Relaxed structures: CsFeF4

The amount of Co in CsFeF4 was varied, by putting it in place of one Fe atom in cells of 48 and 24 atoms. In each cell the atoms and the lattice relaxed.

CsFeF4 (Pbcm), spin-polarized, not the ground state, relaxed in HSE06:
{"group": "Pbcm", "cell": {"a": 6.626, "b": 7.845, "c": 7.909}, "sites": [["Cs", "4d", 0.4669, 0.2482, 0.25], ["F", "4c", 0.0509, 0.25, 0], ["F", "4d", 0.0093, 0.5011, 0.25], ["F", "8e", 0.2805, 0.5319, 0.5059], ["Fe", "4a", 0, 0, 0]]}

Co substituting for Fe in CsFeF4 (Pbcm), 12.5% Co, spin-polarized, not the ground state, relaxed in PBEsol:
{"group": "P-1", "cell": {"a": 10.106, "b": 10.108, "c": 10.168, "alpha": 113.71, "beta": 113.67, "gamma": 101.04}, "sites": [["Co", "1a", 0, 0, 0], ["Cs", "2i", 0.0252, 0.266, 0.7496], ["Cs", "2i", 0.2345, 0.9749, 0.7504], ["Cs", "2i", 0.2674, 0.5268, 0.25], ["Cs", "2i", 0.4752, 0.2354, 0.2507], ["F", "2i", 0.09, 0.3407, 0.5007], ["F", "2i", 0.0963, 0.6385, 0.0188], ["F", "2i", 0.1074, 0.612, 0.7496], ["F", "2i", 0.1103, 0.1045, 0.2515], ["F", "2i", 0.1276, 0.1718, 0.0223], ["F", "2i", 0.139, 0.0965, 0.5217], ["F", "2i", 0.1625, 0.9107, 0.0003], ["F", "2i", 0.173, 0.6305, 0.5183], ["F", "2i", 0.3265, 0.8688, 0.4803], ["F", "2i", 0.3417, 0.592, 0.0001], ["F", "2i", 0.3608, 0.4031, 0.4795], ["F", "2i", 0.367, 0.3274, 0.9814], ["F", "2i", 0.3883, 0.393, 0.75], ["F", "2i", 0.3939, 0.8886, 0.2506], ["F", "2i", 0.4053, 0.8617, 0.9809], ["F", "2i", 0.4103, 0.1596, 0.5005], ["Fe", "1e", 0.5, 0.5, 0], ["Fe", "1f", 0.5, 0, 0.5], ["Fe", "1g", 0, 0.5, 0.5], ["Fe", "2i", 0.2483, 0.2481, 0.4977], ["Fe", "2i", 0.2496, 0.7522, 0]]}

Co substituting for Fe in CsFeF4 (Pbcm), 12.5% Co, spin-polarized, not the ground state, relaxed in r2SCAN (doubtful):
{"group": "P-1", "cell": {"a": 10.141, "b": 10.152, "c": 10.172, "alpha": 114.21, "beta": 114.14, "gamma": 100.28}, "sites": [["Co", "1a", 0, 0, 0], ["Cs", "2i", 0.0064, 0.2575, 0.749], ["Cs", "2i", 0.2232, 0.9731, 0.75], ["Cs", "2i", 0.2787, 0.5292, 0.2508], ["Cs", "2i", 0.4953, 0.2444, 0.2508], ["F", "2i", 0.0796, 0.6152, 0.9777], ["F", "2i", 0.0911, 0.1164, 0.2505], ["F", "2i", 0.1131, 0.3635, 0.529], ["F", "2i", 0.1298, 0.1667, 0.0231], ["F", "2i", 0.1341, 0.6577, 0.7498], ["F", "2i", 0.1359, 0.1017, 0.5222], ["F", "2i", 0.1478, 0.613, 0.4769], ["F", "2i", 0.1679, 0.9175, 0.03], ["F", "2i", 0.3362, 0.5866, 0.9726], ["F", "2i", 0.3519, 0.886, 0.522], ["F", "2i", 0.3628, 0.3313, 0.9796], ["F", "2i", 0.3633, 0.3972, 0.4771], ["F", "2i", 0.3669, 0.8429, 0.2503], ["F", "2i", 0.387, 0.1368, 0.4719], ["F", "2i", 0.4059, 0.3826, 0.7498], ["F", "2i", 0.4211, 0.8863, 0.0225], ["Fe", "1e", 0.5, 0.5, 0], ["Fe", "1f", 0.5, 0, 0.5], ["Fe", "1g", 0, 0.5, 0.5], ["Fe", "2i", 0.2486, 0.2487, 0.4982], ["Fe", "2i", 0.2498, 0.7519, 0.0003]]}

Co substituting for Fe in CsFeF4 (Pbcm), 12.5% Co, spin-polarized, not the ground state, relaxed in HSE06:
{"group": "P-1", "cell": {"a": 10.244, "b": 10.255, "c": 10.299, "alpha": 114.39, "beta": 114.35, "gamma": 99.82}, "sites": [["Co", "1a", 0, 0, 0], ["Cs", "2i", 0.016, 0.2656, 0.749], ["Cs", "2i", 0.2317, 0.9798, 0.7496], ["Cs", "2i", 0.2698, 0.5222, 0.251], ["Cs", "2i", 0.4852, 0.236, 0.2507], ["F", "2i", 0.0937, 0.6273, 0.0015], ["F", "2i", 0.1014, 0.3516, 0.5054], ["F", "2i", 0.1141, 0.1175, 0.2506], ["F", "2i", 0.1221, 0.6273, 0.7498], ["F", "2i", 0.1233, 0.1581, 0.011], ["F", "2i", 0.1308, 0.0983, 0.5107], ["F", "2i", 0.1555, 0.9053, 0.0051], ["F", "2i", 0.1577, 0.6249, 0.501], ["F", "2i", 0.342, 0.8744, 0.4981], ["F", "2i", 0.3477, 0.5979, 0.9955], ["F", "2i", 0.3689, 0.4013, 0.4897], ["F", "2i", 0.3694, 0.3392, 0.9908], ["F", "2i", 0.3785, 0.8734, 0.2502], ["F", "2i", 0.3845, 0.3816, 0.75], ["F", "2i", 0.3989, 0.1488, 0.4958], ["F", "2i", 0.4071, 0.8738, 0.9985], ["Fe", "1e", 0.5, 0.5, 0], ["Fe", "1f", 0.5, 0, 0.5], ["Fe", "1g", 0, 0.5, 0.5], ["Fe", "2i", 0.2491, 0.2491, 0.4987], ["Fe", "2i", 0.2498, 0.7515, 0.0001]]}

Co substituting for Fe in CsFeF4 (Pbcm), 12.5% Co, spin-polarized, not the ground state, relaxed in HSEsol (doubtful):
{"group": "P-1", "cell": {"a": 10.077, "b": 10.087, "c": 10.101, "alpha": 114.37, "beta": 114.32, "gamma": 99.99}, "sites": [["Co", "1a", 0, 0, 0], ["Cs", "2i", 0.0058, 0.2572, 0.7488], ["Cs", "2i", 0.2242, 0.9748, 0.7502], ["Cs", "2i", 0.2766, 0.5269, 0.2505], ["Cs", "2i", 0.4957, 0.2442, 0.251], ["F", "2i", 0.0804, 0.6146, 0.9773], ["F", "2i", 0.0922, 0.1151, 0.25], ["F", "2i", 0.1127, 0.363, 0.5259], ["F", "2i", 0.1303, 0.1655, 0.0233], ["F", "2i", 0.1354, 0.6565, 0.7499], ["F", "2i", 0.1355, 0.1027, 0.5223], ["F", "2i", 0.1465, 0.6132, 0.4765], ["F", "2i", 0.1649, 0.9151, 0.027], ["F", "2i", 0.3387, 0.5892, 0.9756], ["F", "2i", 0.3532, 0.8857, 0.5223], ["F", "2i", 0.3626, 0.3324, 0.9797], ["F", "2i", 0.3635, 0.396, 0.4769], ["F", "2i", 0.3656, 0.8444, 0.2503], ["F", "2i", 0.3871, 0.137, 0.4748], ["F", "2i", 0.4041, 0.3835, 0.7497], ["F", "2i", 0.4202, 0.8869, 0.0229], ["Fe", "1e", 0.5, 0.5, 0], ["Fe", "1f", 0.5, 0, 0.5], ["Fe", "1g", 0, 0.5, 0.5], ["Fe", "2i", 0.2486, 0.2488, 0.4983], ["Fe", "2i", 0.2498, 0.7517, 0.0003]]}

Co substituting for Fe in CsFeF4 (Pbcm), 25% Co, spin-polarized, not the ground state, relaxed in PBEsol:
24
Lattice="6.4064 -0.0007 0.0002 -0.0008 7.8018 0.0026 0.0002 0.0026 7.8728" pbc="T T T"
Co 0 0 0
F 0.451 1.971 0.001
Fe 0 3.901 0.001
F 5.954 5.83 0.002
F 4.578 3.56 0.137
F 1.79 7.477 0.161
F 6.188 0.04 1.982
Cs 2.933 1.881 1.976
F 0.181 3.938 1.977
Cs 3.495 5.786 1.968
F 4.576 3.568 3.799
F 1.832 7.471 3.772
Fe 0 0.001 3.936
F 0.451 1.962 3.936
Fe 0 3.902 3.938
F 5.955 5.842 3.94
F 4.574 0.333 4.104
F 1.83 4.236 4.076
Cs 2.911 2.018 5.907
F 6.224 3.866 5.898
Cs 3.473 5.923 5.9
F 0.217 7.763 5.893
F 4.615 0.327 7.715
F 1.827 4.244 7.738

Co substituting for Fe in CsFeF4 (Pbcm), 25% Co, spin-polarized, not the ground state, relaxed in r2SCAN (doubtful):
24
Lattice="6.4683 -0.0064 -0.0004 -0.0077 7.7888 -0.0019 -0.0005 -0.0019 7.8963" pbc="T T T"
Co 0 0 0
F 4.615 3.578 0.023
Fe -0.004 3.894 -0.001
F 4.679 0.289 0.069
F 0.404 1.953 0.087
Cs 2.933 1.955 1.983
F 0.01 3.993 1.977
Cs 3.49 5.829 1.985
F 0.069 7.678 1.978
Fe 0 -0.001 3.948
F 4.618 0.289 3.876
F 0.398 1.951 3.861
F 4.613 3.59 3.923
Fe -0.004 3.893 3.947
F 1.847 4.19 3.971
F 6.062 5.83 4.034
F 1.842 7.491 4.018
F 6.391 0.103 5.916
Cs 2.97 1.952 5.909
F 6.45 3.788 5.917
Cs 3.527 5.826 5.911
F 6.056 5.827 7.807
F 1.781 7.492 7.826
F 1.845 4.203 7.871

Co substituting for Fe in CsFeF4 (Pbcm), 25% Co, spin-polarized, not the ground state, relaxed in HSE06:
24
Lattice="6.5823 -0.007 -0.0003 -0.0085 7.8349 -0.0003 -0.0004 -0.0003 7.9043" pbc="T T T"
Co 0 0 0
F 4.789 0.252 0
Fe -0.004 3.917 0
F 1.853 4.191 0.03
F 1.785 7.576 0
F 0.357 1.963 0.084
Cs 3.06 1.969 1.987
F 6.523 3.99 1.979
Cs 3.548 5.864 1.987
F 6.559 7.741 1.98
F 0.345 1.963 3.869
F 1.854 4.175 3.922
Fe 0 0 3.952
F 4.724 0.249 3.952
F 4.719 3.652 3.982
Fe -0.004 3.917 3.952
F 6.229 5.865 4.035
F 1.85 7.578 3.951
F 0.015 0.086 5.924
Cs 3.025 1.963 5.916
F 0.051 3.838 5.925
Cs 3.514 5.859 5.916
F 6.216 5.865 7.82
F 4.721 3.637 7.874
